Relaxed surfaces of Ti10O13 (C2/m)

Miller indices refer to the conventional cell with roughly a = 9.5 Å, b = 4.2 Å, c = 12.4 Å, beta = 94.4°. A slab's termination, or an adsorbate's site, needn't be the most stable one. Unless it was free, the lattice is the bulk crystal's, which may come from another functional.

A (010) slab with H2O added as an adsorbate (2 H, 53 O and 40 Ti atoms), relaxed in r2SCAN+U with the first 23 atoms held:
95
Lattice="9.4434 0 0 -1.028 12.4478 0 0 0 21.0082" pbc="T T F"
O 3.469 12.384 5.702
O 0.007 4.832 5.798
O 8.586 7.569 5.759
Ti -0.151 9.654 5.943
Ti 5.612 11.597 5.898
O 1.09 2.014 5.963
Ti 5.553 2.106 5.964
O 3.584 2.782 5.996
Ti 8.579 2.755 5.97
Ti 6.399 8.56 6.034
O 7.338 10.291 5.961
Ti 2.699 0.864 6.073
O 7.367 1.039 6.096
Ti 1.972 3.923 6.055
O 2.513 5.762 6.111
O 6.012 6.727 6.125
O 1.808 8.754 6.14
O 4.686 9.645 6.085
Ti 2.839 10.493 6.125
O 0.979 11.436 6.132
O 6.77 3.846 6.163
Ti 7.669 5.692 6.203
Ti 0.922 6.82 6.166
O 2.791 0.964 8.133
Ti 0.833 1.907 8.146
O 1.871 3.825 8.115
O 6.52 8.624 8.133
Ti 7.568 10.522 8.14
O 8.369 12.446 8.12
Ti 7.527 0.871 8.16
O 5.776 1.902 8.235
O 8.284 2.82 8.241
Ti 3.821 2.875 8.166
Ti 6.523 3.84 8.193
O 4.685 4.834 8.18
Ti 2.873 5.671 8.187
O 7.31 5.722 8.215
O 1.148 6.722 8.205
Ti 5.577 6.758 8.203
O 3.763 7.6 8.209
Ti 1.936 8.598 8.225
O 0.132 9.585 8.205
Ti 4.579 9.573 8.212
O 2.628 10.571 8.179
O 5.601 11.43 8.19
Ti 0.752 11.564 8.206
Ti 2.808 0.871 10.346
O 1.055 1.906 10.274
O 3.565 2.818 10.269
Ti 8.542 2.878 10.344
Ti 1.807 3.841 10.312
O -0.026 4.833 10.332
O 2.613 5.718 10.287
Ti 7.606 5.674 10.314
O 5.874 6.718 10.322
Ti 0.872 6.767 10.324
O 8.499 7.603 10.307
Ti 6.676 8.601 10.291
Ti -0.154 9.577 10.307
O 4.854 9.573 10.319
O 7.35 10.584 10.334
O 0.875 11.429 10.322
Ti 5.468 11.562 10.305
O 7.514 0.964 10.376
Ti 5.557 1.903 10.361
O 6.595 3.828 10.39
O 1.776 8.638 10.369
Ti 2.841 10.51 10.37
O 3.642 12.441 10.387
O 2.074 3.861 12.344
Ti 3 5.691 12.269
Ti 7.427 0.867 12.435
O 2.65 1.052 12.408
Ti 6.7 3.919 12.444
O 7.277 5.768 12.405
O 1.348 6.729 12.356
Ti 5.705 6.825 12.366
O 6.551 8.759 12.385
O -0.047 9.663 12.423
Ti 7.555 10.505 12.389
O 5.691 11.439 12.387
O 5.815 2.003 12.543
Ti 0.843 2.123 12.54
Ti 3.871 2.752 12.543
O 8.312 2.793 12.52
O 2.621 10.295 12.521
Ti 1.646 8.587 12.566
Ti 4.58 9.653 12.57
Ti 0.893 11.608 12.598
O 4.775 4.815 12.722
O 8.191 12.397 12.81
O 3.924 7.531 12.912
H 2.95 7.796 14.384
O 2.11 8.207 14.723
H 1.572 7.486 15.064

A (010) slab (52 O and 40 Ti atoms), relaxed in r2SCAN+U with the first 23 atoms held:
92
Lattice="9.4434 0 0 -1.028 12.4478 0 0 0 21.0082" pbc="T T F"
O 3.469 12.384 5.702
O 0.007 4.832 5.798
O 8.586 7.569 5.759
Ti -0.151 9.654 5.943
Ti 5.612 11.597 5.898
O 1.09 2.014 5.963
Ti 5.553 2.106 5.964
O 3.584 2.782 5.996
Ti 8.579 2.755 5.97
Ti 6.399 8.56 6.034
O 7.338 10.291 5.961
Ti 2.699 0.864 6.073
O 7.367 1.039 6.096
Ti 1.972 3.923 6.055
O 2.513 5.762 6.111
O 6.012 6.727 6.125
O 1.808 8.754 6.14
O 4.686 9.645 6.085
Ti 2.839 10.493 6.125
O 0.979 11.436 6.132
O 6.77 3.846 6.163
Ti 7.669 5.692 6.203
Ti 0.922 6.82 6.166
O 2.79 0.964 8.134
Ti 0.832 1.907 8.148
O 1.868 3.826 8.117
O 6.517 8.624 8.13
Ti 7.569 10.521 8.139
O 8.368 12.445 8.122
Ti 7.525 0.871 8.16
O 5.774 1.901 8.235
O 8.282 2.819 8.24
Ti 3.818 2.875 8.168
Ti 6.52 3.839 8.193
O 4.68 4.835 8.181
Ti 2.867 5.671 8.197
O 7.307 5.719 8.211
O 1.143 6.723 8.205
Ti 5.572 6.756 8.194
O 3.76 7.601 8.208
Ti 1.94 8.599 8.222
O 0.135 9.584 8.203
Ti 4.577 9.573 8.208
O 2.629 10.572 8.181
O 5.602 11.428 8.187
Ti 0.751 11.564 8.208
O 1.053 1.904 10.276
O 3.56 2.82 10.272
Ti 8.539 2.875 10.344
Ti 1.8 3.841 10.316
O -0.038 4.833 10.329
O 2.585 5.721 10.299
Ti 7.591 5.669 10.314
O 5.866 6.72 10.306
Ti 0.851 6.758 10.316
O 8.482 7.603 10.302
Ti 6.662 8.596 10.288
Ti -0.146 9.575 10.301
O 4.855 9.58 10.308
O 7.349 10.572 10.332
O 0.881 11.429 10.324
Ti 5.47 11.563 10.304
Ti 2.803 0.872 10.351
O 7.512 0.962 10.377
Ti 5.555 1.905 10.363
O 6.59 3.825 10.391
O 1.794 8.627 10.379
Ti 2.849 10.521 10.371
O 3.644 12.444 10.39
Ti 2.955 5.697 12.308
Ti 5.655 6.813 12.347
Ti 7.423 0.861 12.438
O 2.644 1.044 12.414
O 2.063 3.858 12.351
O 7.246 5.765 12.396
O 1.286 6.734 12.376
O 6.53 8.752 12.373
O -0.04 9.648 12.425
Ti 7.555 10.492 12.385
O 5.696 11.432 12.381
O 5.813 2.006 12.545
Ti 0.835 2.117 12.546
Ti 3.864 2.754 12.541
O 8.306 2.785 12.516
Ti 6.693 3.921 12.451
Ti 1.665 8.563 12.476
O 2.616 10.291 12.546
Ti 4.568 9.647 12.567
Ti 0.89 11.6 12.613
O 4.75 4.82 12.716
O 3.865 7.55 12.756
O 8.19 12.383 12.808
